Relaxed structures from a DFT study of interstitial F next to interstitial O in SiGe (F-43m)

They can include metastable forms and reference structures, such as a clean host or a free molecule. Learned potentials proposed many of the starting structures, and made any amorphous part.

A periodic cell (FGe128OSi128, charge +1), relaxed in HSE06:
258
Lattice="-11.1025 11.1025 11.1025 11.1025 -11.1025 11.1025 11.1025 11.1025 -11.1025" pbc="T T T"
Si 9.713 9.713 -9.715
Ge 8.326 8.326 -8.327
Ge 8.328 13.874 -8.329
Si 12.489 9.713 -6.942
Si 9.714 12.486 -6.943
Ge 11.106 8.317 -5.559
Ge 8.327 11.1 -5.555
Ge 8.326 5.555 -5.547
Si 9.712 4.163 -4.164
Si 6.936 6.942 -4.161
Si 12.488 6.926 -4.171
Si 4.163 9.716 -4.162
Si 9.71 9.695 -4.179
Si 6.936 12.487 -4.169
Si 4.177 4.161 -4.149
Si 15.232 4.165 -4.125
Ge 5.476 16.677 -2.856
Ge 2.776 2.777 -2.772
Ge 8.325 2.777 -2.776
Ge 13.855 2.772 -2.752
Ge 19.428 2.77 -2.769
Ge 11.099 5.547 -2.776
Ge 16.648 5.544 -2.761
Ge 5.557 5.554 -2.767
Ge 2.781 8.328 -2.77
Ge 8.324 8.33 -2.77
Ge 13.888 8.302 -2.792
Ge 5.551 11.107 -2.774
Ge 11.12 11.071 -2.803
Si 6.827 15.274 -1.494
Si 4.161 1.391 -1.387
Si 9.711 1.39 -1.389
Si 15.264 1.386 -1.385
Si 20.817 1.384 -1.384
Si 1.391 4.163 -1.384
Si 6.94 4.163 -1.386
Si 12.474 4.163 -1.374
Si 18.043 4.157 -1.382
Si 4.167 6.942 -1.383
Si 9.711 6.935 -1.392
Si 15.267 6.929 -1.379
Si 1.389 9.716 -1.385
Si 6.937 9.724 -1.381
Si 12.506 9.679 -1.402
Si 9.67 12.445 -1.438
Si 4.159 12.492 -1.39
Si 4.15 18.047 -1.395
Ge 8.321 0.006 -0.003
Ge 13.876 0 0.001
Ge 19.427 -0.003 0.002
Ge 0.009 2.765 0
Ge 5.55 2.777 0
Ge 11.092 2.774 0.008
Ge 16.653 2.771 0.002
Ge 13.874 5.545 0.005
Ge 2.778 5.553 0.002
Ge 8.324 5.551 -0.001
Ge 0.004 8.327 0.002
Ge 5.553 8.331 0.006
Ge 11.105 8.315 -0.006
Ge 2.775 11.103 0.001
Ge 8.326 11.099 0.031
Ge 0.001 13.888 0.008
Ge 5.536 13.895 -0.006
Ge 2.769 16.659 -0.003
Ge -0.002 19.43 0
Si 4.162 -1.387 1.387
Si 9.71 -1.375 1.39
Si 15.262 -1.387 1.39
Si 1.393 1.381 1.388
Si 6.935 1.39 1.388
Si 12.489 1.388 1.386
Si 18.04 1.384 1.388
Si -1.373 4.148 1.389
Si 4.164 4.164 1.388
Si 9.704 4.163 1.387
Si 15.265 4.159 1.387
Si 1.391 6.939 1.388
Si 6.939 6.939 1.388
Si 12.487 6.932 1.389
Si -1.384 9.715 1.387
Si 4.162 9.718 1.39
Si 9.723 9.698 1.39
Si 1.387 12.491 1.386
Si 6.928 12.516 1.393
Si -1.388 15.276 1.387
Si 4.15 15.27 1.39
Si 1.385 18.044 1.388
Ge 2.774 -2.775 2.774
Ge 8.333 -2.761 2.787
Ge 13.871 -2.772 2.777
Ge 0 -0.002 2.773
Ge 5.55 0.001 2.774
Ge 11.104 0.005 2.778
Ge 16.652 -0.002 2.776
Ge 2.777 2.775 2.773
Ge 8.324 2.775 2.776
Ge 13.875 2.774 2.774
Ge 0.003 5.549 2.773
Ge 16.654 5.545 2.771
Ge 5.551 5.552 2.775
Ge 11.088 5.551 2.769
Ge -2.77 8.325 2.771
Ge 2.776 8.328 2.776
Ge 8.323 8.323 2.779
Ge 13.878 8.316 2.773
Ge 0.001 11.105 2.774
Ge 5.547 11.109 2.777
Ge 2.77 13.876 2.778
Ge 5.536 16.647 2.787
Ge 0 16.656 2.776
Ge 8.18 13.842 2.959
Si 12.473 4.16 4.147
Si -1.385 12.507 4.147
Si 4.157 -4.158 4.168
Si 15.262 -4.164 4.162
Si 6.933 -1.382 4.168
Si 12.488 -1.381 4.171
Si 18.039 -1.39 4.162
Si 4.164 1.388 4.16
Si 9.715 1.39 4.162
Si 15.264 1.386 4.16
Si 1.391 4.163 4.159
Si 6.941 4.166 4.161
Si 18.039 4.158 4.158
Si -1.384 6.94 4.158
Si 4.165 6.941 4.162
Si 9.711 6.938 4.167
Si 15.261 6.932 4.156
Si -4.157 9.718 4.156
Si 1.389 9.716 4.16
Si 6.939 9.718 4.162
Si 12.492 9.709 4.166
Si 4.156 12.492 4.171
Si 9.72 12.468 4.194
Si -4.163 15.269 4.167
Si 1.385 15.265 4.162
Si -1.391 18.039 4.161
Si 9.689 -4.076 4.272
Si 6.851 15.29 4.272
Ge 2.781 -0.006 5.545
Ge 8.335 0.001 5.549
Ge 0.001 2.774 5.542
Ge 5.56 2.771 5.543
Ge 16.651 2.774 5.544
Ge -2.783 5.558 5.536
Ge 2.777 5.55 5.547
Ge 13.851 5.551 5.524
Ge 0.001 8.329 5.544
Ge -2.776 11.129 5.524
Ge 2.774 16.645 5.549
Ge 13.9 -5.556 5.569
Ge 8.313 -5.538 5.595
Ge 5.552 -2.777 5.554
Ge 16.651 -2.774 5.551
Ge 11.112 -2.721 5.615
Ge 13.88 0.005 5.555
Ge 11.099 2.777 5.551
Ge 8.323 5.551 5.555
Ge 5.549 8.329 5.551
Ge 11.1 8.323 5.553
Ge 2.77 11.1 5.555
Ge 8.331 11.079 5.569
Ge -5.549 13.88 5.553
Ge -0.002 13.88 5.55
Ge 5.496 13.868 5.615
Si 12.497 -4.165 6.947
Si 4.166 -1.391 6.937
Si 1.39 1.385 6.925
Si 6.952 1.389 6.931
Si 12.486 1.39 6.941
Si -1.393 4.168 6.916
Si 4.182 4.168 6.923
Si 9.715 4.165 6.938
Si 15.224 4.157 6.894
Si 1.391 6.941 6.933
Si 6.935 6.941 6.941
Si 12.489 6.937 6.937
Si -4.177 6.952 6.91
Si 4.162 9.714 6.94
Si -1.382 9.756 6.894
Si -4.162 12.491 6.937
Si 1.385 12.493 6.941
Si 6.94 12.483 6.947
Si 9.714 -6.939 6.954
Si 6.926 -4.152 6.969
Si 9.712 -1.354 6.978
Si 9.716 9.701 6.953
Ge -2.8 8.401 8.247
Ge 11.108 -5.551 8.333
Ge 8.333 -2.771 8.341
Ge 5.575 -0.01 8.31
Ge -2.787 2.8 8.306
Ge 2.807 2.758 8.3
Ge 8.33 2.778 8.326
Ge 13.873 2.779 8.324
Ge -0.025 5.562 8.306
Ge 5.547 5.553 8.333
Ge 11.101 5.553 8.326
Ge 2.771 8.327 8.328
Ge 8.323 8.32 8.336
Ge -5.56 11.11 8.322
Ge -0.004 11.107 8.324
Ge 5.549 11.097 8.332
Ge 11.1 11.101 8.33
Ge 11.105 0.022 8.351
Si -1.396 7.05 9.608
Si 9.721 -4.166 9.72
Si 6.949 -1.39 9.724
Si 4.198 1.371 9.701
Si 9.715 1.403 9.728
Si 1.433 4.208 9.664
Si 6.943 4.166 9.711
Si 12.487 4.166 9.713
Si 4.154 6.941 9.721
Si 9.715 6.937 9.717
Si -4.17 9.727 9.708
Si 1.385 9.719 9.712
Si 6.935 9.71 9.72
Ge 0.396 2.379 10.774
Ge -2.963 5.738 10.815
Ge 8.35 -5.575 11.101
Ge 5.604 -2.829 11.099
Ge 2.924 -0.15 11.053
Ge 8.332 0.004 11.107
Ge 5.562 2.772 11.097
Ge 2.778 5.552 11.134
Ge 8.327 5.554 11.102
Ge -5.554 8.329 11.097
Ge -0.018 8.341 11.097
Ge 5.546 8.325 11.109
Ge -8.325 11.1 11.1
O -1.757 4.531 11.459
Si 6.973 -4.199 12.494
Si 4.247 -1.472 12.506
Si 1.592 1.183 12.467
Si 6.945 1.39 12.491
Si 4.179 4.154 12.493
Si -4.171 6.946 12.512
Si 1.362 6.95 12.495
Si 6.938 6.939 12.49
F -0.257 3.033 12.667
Si -1.413 4.188 12.984
Ge 0.012 -0.012 13.862
Ge 5.561 0 13.876
Ge 2.787 2.763 13.862
Ge 8.327 2.789 13.872
Ge 5.554 5.554 13.882
Ge 0.035 5.697 14.061
Si 4.168 1.385 15.268
Si 1.409 4.157 15.296
Ge 5.54 -2.765 16.633
Ge 2.773 0.002 16.652
Ge -0.001 2.775 16.669
Si 4.161 -1.386 18.037
Si 1.39 1.385 18.048
Ge 2.767 -2.768 19.425
Si 1.384 -1.386 20.818

A periodic cell (FGe128OSi128, charge -1), relaxed in HSE06:
258
Lattice="-11.1025 11.1025 11.1025 11.1025 -11.1025 11.1025 11.1025 11.1025 -11.1025" pbc="T T T"
Si 9.704 6.949 -6.937
Si 15.261 6.938 -6.938
Si 6.94 9.713 -6.939
Si 12.487 9.715 -6.936
Si 9.712 12.488 -6.939
Ge 5.558 13.873 -5.555
Ge 13.875 5.549 -5.549
Ge 8.325 5.553 -5.547
Ge 5.554 8.326 -5.55
Ge 11.1 8.327 -5.547
Ge 8.327 11.099 -5.55
Si 4.164 4.167 -4.161
Si 9.716 4.165 -4.16
Si 6.94 6.941 -4.157
Si 12.488 6.937 -4.16
Si 4.164 9.712 -4.163
Si 9.712 9.713 -4.157
Si 6.941 12.489 -4.163
Ge 8.325 2.784 -2.767
Ge 16.651 5.549 -2.775
Ge 5.55 5.554 -2.77
Ge 11.098 5.555 -2.767
Ge 2.78 8.324 -2.772
Ge 8.322 8.33 -2.764
Ge 13.869 8.327 -2.767
Ge 5.549 11.104 -2.776
Ge 11.099 11.102 -2.77
Ge 8.329 13.873 -2.772
Si 4.164 1.391 -1.389
Si 9.716 1.388 -1.388
Si 1.39 4.168 -1.385
Si 6.944 4.177 -1.375
Si 12.493 4.16 -1.392
Si 4.18 6.948 -1.371
Si 9.71 6.943 -1.373
Si 15.265 6.937 -1.388
Si 6.932 9.721 -1.377
Si 12.476 9.709 -1.375
Si 4.143 12.509 -1.421
Si 9.705 12.473 -1.371
Ge 2.664 11.134 -0.107
Ge 5.519 13.988 -0.107
Ge 2.789 0.004 0.014
Ge 8.326 0.002 0
Ge 0.004 2.776 0.002
Ge 5.551 2.779 -0.003
Ge 11.101 2.778 -0.001
Ge 16.652 2.774 -0.006
Ge 2.782 5.555 0.003
Ge 8.309 5.58 0.027
Ge 13.875 5.552 -0.001
Ge 5.561 8.338 0.032
Ge 11.073 8.343 0.027
Ge 8.315 11.092 0.032
Ge 2.765 16.672 -0.009
Ge -0.001 19.434 0.002
Si 4.018 9.739 1.239
Si 6.914 12.635 1.24
Si 4.168 -1.388 1.394
Si 9.708 -1.389 1.392
Si 20.815 -1.384 1.387
Si 1.391 1.391 1.393
Si 6.937 1.39 1.386
Si 12.493 1.386 1.384
Si 18.042 1.387 1.383
Si -1.386 4.166 1.387
Si 4.17 4.165 1.39
Si 9.715 4.169 1.385
Si 15.267 4.16 1.384
Si 1.397 6.947 1.392
Si 12.484 6.938 1.385
Si 1.364 12.509 1.376
Si 4.143 15.289 1.376
Si 1.38 18.051 1.389
Si 6.982 6.99 1.464
Si 9.663 9.671 1.464
Ge 5.271 11.381 2.392
Ge 2.774 -2.774 2.778
Ge 8.323 -2.777 2.78
Ge 19.425 -2.772 2.774
Ge 0 0.001 2.776
Ge 5.549 0.003 2.776
Ge 11.103 -0.001 2.772
Ge 16.661 -0.009 2.771
Ge 2.778 2.78 2.778
Ge 8.326 2.779 2.771
Ge 13.9 2.753 2.773
Ge 11.15 5.503 2.776
Ge 0.002 5.555 2.772
Ge 5.564 5.553 2.768
Ge -2.776 8.33 2.78
Ge 2.782 8.349 2.777
Ge 13.874 8.326 2.771
Ge -0.005 11.107 2.77
Ge 11.1 11.089 2.768
Ge -2.778 13.879 2.778
Ge 2.74 13.913 2.771
Ge 8.304 13.871 2.777
Ge -0.018 16.671 2.774
O 6.492 10.161 2.898
Ge 8.355 8.298 2.968
Si 9.715 -4.165 4.164
Si 15.267 -4.161 4.163
Si 6.927 -1.39 4.159
Si 12.49 -1.39 4.16
Si 4.161 1.389 4.166
Si 9.711 1.386 4.155
Si 15.281 1.372 4.162
Si 12.522 4.13 4.16
Si 1.382 4.161 4.165
Si 6.943 4.163 4.167
Si -1.387 6.938 4.164
Si 4.17 6.925 4.159
Si 9.791 6.862 4.176
Si 1.379 9.721 4.163
Si 12.489 9.71 4.167
Si -1.388 12.494 4.164
Si 4.126 12.527 4.152
Si -4.165 15.268 4.166
Si 1.362 15.29 4.158
Si 6.913 9.74 4.416
F 5.751 10.902 5.08
Ge 13.881 -5.548 5.55
Ge 11.103 -2.777 5.549
Ge 8.31 0.002 5.534
Ge 13.882 -0.007 5.548
Ge -0.004 2.772 5.55
Ge 11.107 2.765 5.542
Ge -2.775 5.55 5.549
Ge 13.888 5.546 5.542
Ge 2.766 5.553 5.544
Ge 2.779 11.088 5.55
Ge 5.564 13.874 5.549
Ge 8.327 -5.551 5.552
Ge 5.544 -2.777 5.554
Ge 2.773 0.001 5.553
Ge 5.55 2.778 5.551
Ge 8.359 5.518 5.561
Ge 5.562 8.196 5.627
Ge -0.001 8.326 5.552
Ge 11.135 8.293 5.561
Ge -2.775 11.108 5.554
Ge 8.457 11.091 5.627
Ge -5.553 13.88 5.553
Ge 0.002 13.88 5.553
Si 9.713 -6.939 6.944
Si 6.935 -4.166 6.939
Si 12.495 -4.163 6.94
Si 4.156 -1.39 6.943
Si 9.687 -1.391 6.911
Si 1.383 1.386 6.942
Si 6.933 1.386 6.937
Si 12.485 1.381 6.924
Si 9.726 4.137 6.949
Si -1.389 4.158 6.94
Si 4.16 4.166 6.937
Si 15.272 4.168 6.924
Si 1.387 6.94 6.944
Si 12.516 6.927 6.949
Si -4.161 6.965 6.911
Si -6.938 9.72 6.937
Si -1.386 9.718 6.939
Si 4.168 9.67 6.94
Si -4.162 12.497 6.943
Si 1.393 12.482 6.933
Si 6.983 12.485 6.94
Si 4.171 15.26 6.933
Si 6.967 6.861 6.985
Si 9.791 9.685 6.985
Ge 8.323 -8.316 8.34
Ge 13.876 -8.324 8.325
Ge 11.104 -5.55 8.325
Ge 8.322 -2.777 8.324
Ge 5.547 -0.002 8.326
Ge 11.06 0.002 8.283
Ge 2.772 2.777 8.325
Ge 8.321 2.765 8.332
Ge 13.865 2.788 8.301
Ge -0.002 5.549 8.325
Ge 11.104 5.549 8.326
Ge -5.555 5.593 8.283
Ge -8.317 8.332 8.332
Ge -2.775 8.331 8.324
Ge 2.764 8.33 8.34
Ge 8.336 8.317 8.331
Ge -5.551 11.106 8.326
Ge 0.001 11.104 8.328
Ge 5.56 11.093 8.308
Ge 2.78 13.873 8.322
Ge 5.552 5.516 8.359
Si 12.427 -1.391 9.648
Si -4.161 4.226 9.648
Si 9.72 -9.711 9.716
Si 6.941 -6.931 9.724
Si 9.712 -4.164 9.714
Si 6.935 -1.39 9.713
Si 4.16 1.386 9.714
Si 9.705 1.381 9.712
Si 6.936 4.14 9.737
Si 1.382 4.16 9.717
Si 12.487 4.166 9.711
Si -6.933 6.948 9.712
Si -1.388 6.941 9.714
Si 4.159 6.933 9.716
Si 9.717 6.935 9.72
Si -9.692 9.717 9.737
Si -4.163 9.718 9.713
Si 1.379 9.712 9.723
Si 6.94 9.713 9.709
Si 4.174 12.479 9.703
Ge 8.324 -5.545 11.108
Ge 5.548 -2.776 11.103
Ge 11.1 -2.776 11.099
Ge 2.772 -0.001 11.1
Ge 8.322 -0.005 11.104
Ge -0.005 2.769 11.105
Ge 5.547 2.761 11.116
Ge 11.083 2.786 11.094
Ge 2.774 5.546 11.105
Ge -2.776 5.553 11.099
Ge 8.321 5.551 11.104
Ge -5.547 8.33 11.104
Ge -0.007 8.328 11.108
Ge 5.55 8.325 11.097
Ge 2.777 11.103 11.097
Ge 8.328 11.102 11.097
Si 6.939 -4.158 12.494
Si 4.16 -1.387 12.488
Si 9.712 -1.389 12.489
Si 1.385 1.381 12.493
Si 6.938 1.382 12.497
Si -1.396 4.154 12.494
Si 4.16 4.159 12.495
Si 9.704 4.17 12.491
Si -4.163 6.94 12.489
Si 1.384 6.936 12.489
Si 6.934 6.941 12.489
Si 4.163 9.713 12.485
Ge 8.328 -8.328 13.875
Ge 5.551 -5.552 13.875
Ge 5.547 0.001 13.878
Ge 2.77 2.773 13.88
Ge -0.004 5.548 13.875
Ge -5.556 5.555 13.872
Ge 5.55 5.551 13.878
Ge 2.776 8.325 13.875
Si 6.94 -6.94 15.262
Si 4.164 -4.16 15.257
Si 6.94 -1.376 15.262
Si -1.374 1.38 15.262
Si 4.161 1.389 15.269
Si -4.17 4.172 15.266
Si 1.39 4.169 15.267
Ge 5.548 -2.76 16.637
Ge -0.003 2.784 16.646
Ge 2.772 0.001 16.653
Si 1.385 1.391 18.04
Ge 0.034 -0.002 19.461

A periodic cell (FGe128OSi128, charge +1), relaxed in DD-r2SCAN (7.7% exact exchange):
258
Lattice="-11.0769 11.0769 11.0769 11.0769 -11.0769 11.0769 11.0769 11.0769 -11.0769" pbc="T T T"
Si 9.691 9.69 -9.693
Ge 8.307 8.307 -8.309
Ge 8.309 13.842 -8.31
Si 12.461 9.691 -6.926
Si 9.692 12.457 -6.927
Ge 8.307 5.542 -5.535
Ge 11.081 8.298 -5.546
Ge 8.308 11.074 -5.543
Si 6.92 6.926 -4.152
Si 12.46 6.909 -4.163
Si 4.154 9.693 -4.153
Si 9.688 9.673 -4.169
Si 6.921 12.458 -4.16
Si 4.167 4.151 -4.141
Si 15.197 4.155 -4.116
Ge 2.77 2.771 -2.767
Ge 8.306 2.77 -2.771
Ge 19.384 2.763 -2.764
Ge 5.544 5.541 -2.762
Ge 11.074 5.534 -2.77
Ge 16.61 5.531 -2.755
Ge 2.775 8.308 -2.764
Ge 8.305 8.311 -2.764
Ge 13.856 8.282 -2.787
Ge 11.094 11.046 -2.795
Ge 5.538 11.081 -2.768
Ge 5.465 16.639 -2.849
Ge 13.824 2.766 -2.746
Si 6.812 15.238 -1.492
Si 4.152 1.387 -1.384
Si 9.69 1.387 -1.386
Si 15.229 1.383 -1.383
Si 20.77 1.38 -1.381
Si 18.002 4.146 -1.38
Si 1.388 4.153 -1.381
Si 6.924 4.153 -1.383
Si 12.446 4.153 -1.371
Si 4.158 6.926 -1.38
Si 9.689 6.918 -1.389
Si 15.233 6.912 -1.376
Si 1.386 9.693 -1.383
Si 6.921 9.701 -1.378
Si 12.478 9.655 -1.4
Si 9.649 12.419 -1.431
Si 4.15 12.463 -1.387
Si 4.142 18.005 -1.392
Ge 8.303 0.005 -0.003
Ge 13.845 -0.001 0
Ge 19.383 -0.004 0.002
Ge 0.01 2.758 -0.001
Ge 5.537 2.77 -0.001
Ge 11.067 2.767 0.007
Ge 16.615 2.764 0.002
Ge 2.772 5.54 0.001
Ge 8.305 5.538 -0.001
Ge 13.842 5.532 0.004
Ge 0.004 8.308 0.002
Ge 5.54 8.312 0.006
Ge 11.08 8.295 -0.006
Ge 2.77 11.077 0
Ge 8.307 11.074 0.031
Ge 0.002 13.856 0.007
Ge 5.525 13.863 -0.006
Ge 2.764 16.62 -0.003
Ge -0.001 19.385 -0.001
Si 9.687 -1.372 1.386
Si 15.227 -1.385 1.386
Si 1.391 1.377 1.385
Si 6.92 1.387 1.384
Si 12.461 1.384 1.383
Si 17.999 1.381 1.385
Si -1.369 4.138 1.385
Si 15.23 4.149 1.384
Si 4.155 4.154 1.384
Si 9.682 4.153 1.384
Si 1.388 6.923 1.385
Si 6.923 6.923 1.384
Si 12.459 6.916 1.385
Si -1.38 9.693 1.384
Si 4.153 9.696 1.386
Si 9.702 9.676 1.387
Si 1.385 12.462 1.382
Si 6.913 12.487 1.389
Si -1.384 15.241 1.383
Si 4.141 15.235 1.386
Si 1.382 18.003 1.384
Ge 2.768 -2.769 2.767
Ge 8.314 -2.755 2.781
Ge 13.838 -2.766 2.77
Ge 0.001 -0.003 2.767
Ge 5.537 0.001 2.767
Ge 11.079 0.004 2.771
Ge 16.614 -0.002 2.769
Ge 2.771 2.768 2.767
Ge 8.304 2.768 2.77
Ge 13.844 2.767 2.767
Ge 0.004 5.536 2.766
Ge 5.539 5.539 2.768
Ge 11.063 5.537 2.763
Ge 16.617 5.532 2.765
Ge -2.763 8.306 2.765
Ge 2.771 8.309 2.769
Ge 8.305 8.304 2.772
Ge 13.847 8.297 2.766
Ge 0.001 11.079 2.767
Ge 5.535 11.084 2.77
Ge 2.765 13.843 2.771
Ge 0 16.618 2.769
Ge 5.524 16.608 2.781
Ge 8.162 13.815 2.947
Si 17.999 4.148 4.148
Si 1.389 4.153 4.15
Si 12.445 4.15 4.137
Si -1.38 6.924 4.148
Si 15.227 6.915 4.146
Si -4.146 9.696 4.146
Si -1.382 12.478 4.137
Si 4.148 -4.149 4.158
Si 6.917 -1.379 4.158
Si 12.459 -1.378 4.161
Si 17.998 -1.388 4.152
Si 4.155 1.385 4.151
Si 9.693 1.387 4.152
Si 15.229 1.382 4.15
Si 6.925 4.156 4.151
Si 4.156 6.924 4.152
Si 9.689 6.921 4.157
Si 1.386 9.693 4.15
Si 6.923 9.695 4.152
Si 12.464 9.686 4.155
Si 9.698 12.442 4.18
Si 4.146 12.463 4.161
Si -4.153 15.233 4.156
Si 1.382 15.229 4.151
Si -1.387 17.997 4.151
Si 9.667 -4.067 4.261
Si 6.835 15.254 4.262
Ge 5.54 -2.771 5.54
Ge 16.613 -2.769 5.537
Ge 2.774 -0.006 5.532
Ge 8.316 0.001 5.536
Ge 13.848 0.004 5.542
Ge 0.001 2.768 5.529
Ge 5.547 2.764 5.531
Ge 11.074 2.77 5.537
Ge 16.613 2.767 5.531
Ge -2.776 5.545 5.523
Ge 2.771 5.537 5.534
Ge 8.304 5.538 5.542
Ge 13.82 5.538 5.511
Ge 0.002 8.309 5.531
Ge 5.537 8.31 5.537
Ge 11.075 8.304 5.54
Ge -2.769 11.103 5.51
Ge 2.764 11.074 5.542
Ge -5.535 13.847 5.54
Ge -0.001 13.848 5.537
Ge 2.768 16.606 5.536
Ge 8.293 -5.526 5.582
Ge 13.867 -5.544 5.554
Ge 11.087 -2.716 5.601
Ge 8.313 11.055 5.554
Ge 5.484 13.835 5.602
Si 9.692 -6.923 6.937
Si 12.468 -4.156 6.931
Si 4.156 -1.388 6.921
Si 1.387 1.381 6.909
Si 6.936 1.385 6.914
Si 12.458 1.387 6.924
Si 15.189 4.147 6.878
Si -1.389 4.158 6.9
Si 4.172 4.158 6.908
Si 9.693 4.156 6.922
Si -4.167 6.936 6.893
Si 1.388 6.924 6.917
Si 6.919 6.925 6.925
Si 12.46 6.921 6.92
Si -1.379 9.734 6.877
Si 4.153 9.691 6.924
Si 9.694 9.679 6.936
Si -4.152 12.462 6.92
Si 1.382 12.465 6.924
Si 6.924 12.454 6.931
Si -1.387 15.23 6.922
Si 6.911 -4.143 6.952
Si 9.691 -1.352 6.961
Ge -2.793 8.382 8.227
Ge 11.083 -5.538 8.313
Ge 8.314 -2.765 8.321
Ge 5.563 -0.011 8.29
Ge 11.08 0.022 8.331
Ge -2.779 2.792 8.288
Ge 2.799 2.751 8.283
Ge 8.311 2.771 8.307
Ge 13.842 2.772 8.304
Ge -0.024 5.548 8.288
Ge 5.535 5.54 8.313
Ge 11.076 5.54 8.306
Ge 2.765 8.307 8.309
Ge 8.305 8.301 8.315
Ge -5.546 11.084 8.303
Ge -0.004 11.081 8.304
Ge 5.537 11.071 8.313
Ge 11.075 11.075 8.31
Si 1.426 4.196 9.646
Si -1.392 7.035 9.585
Si 9.699 -4.157 9.697
Si 6.933 -1.387 9.701
Si 4.19 1.367 9.677
Si 9.693 1.399 9.705
Si 6.927 4.156 9.688
Si 12.459 4.156 9.691
Si 4.144 6.924 9.699
Si 9.693 6.921 9.694
Si -4.159 9.704 9.685
Si 1.383 9.696 9.689
Si 6.92 9.687 9.697
Ge 0.393 2.375 10.755
Ge -2.954 5.723 10.787
Ge 2.92 -0.152 11.025
Ge 8.331 -5.563 11.075
Ge 5.592 -2.823 11.073
Ge 8.313 0.003 11.081
Ge 5.55 2.766 11.071
Ge 2.771 5.538 11.108
Ge 8.308 5.541 11.075
Ge -5.538 8.307 11.071
Ge -0.018 8.321 11.07
Ge 5.534 8.305 11.083
Ge -8.304 11.073 11.074
O -1.742 4.513 11.418
Si 1.591 1.177 12.435
Si 6.958 -4.19 12.464
Si 4.238 -1.47 12.476
Si 6.93 1.387 12.462
Si 4.169 4.144 12.463
Si -4.157 6.926 12.484
Si 1.358 6.933 12.465
Si 6.923 6.922 12.461
Si -6.923 9.691 12.46
F -0.255 3.024 12.646
Si -1.409 4.179 12.946
Ge 0.013 -0.012 13.828
Ge 5.549 -0.001 13.843
Ge 2.78 2.755 13.828
Ge 8.308 2.783 13.839
Ge 5.541 5.541 13.849
Ge 0.031 5.684 14.024
Si 4.159 1.381 15.232
Si 4.15 6.922 15.228
Si 1.404 4.148 15.257
Ge 5.528 -2.759 16.594
Ge 2.767 0.001 16.613
Ge -0.001 2.769 16.628
Si 4.152 -1.383 17.995
Si 1.387 1.382 18.005
Ge 2.762 -2.762 19.38
Si 1.382 -1.383 20.77
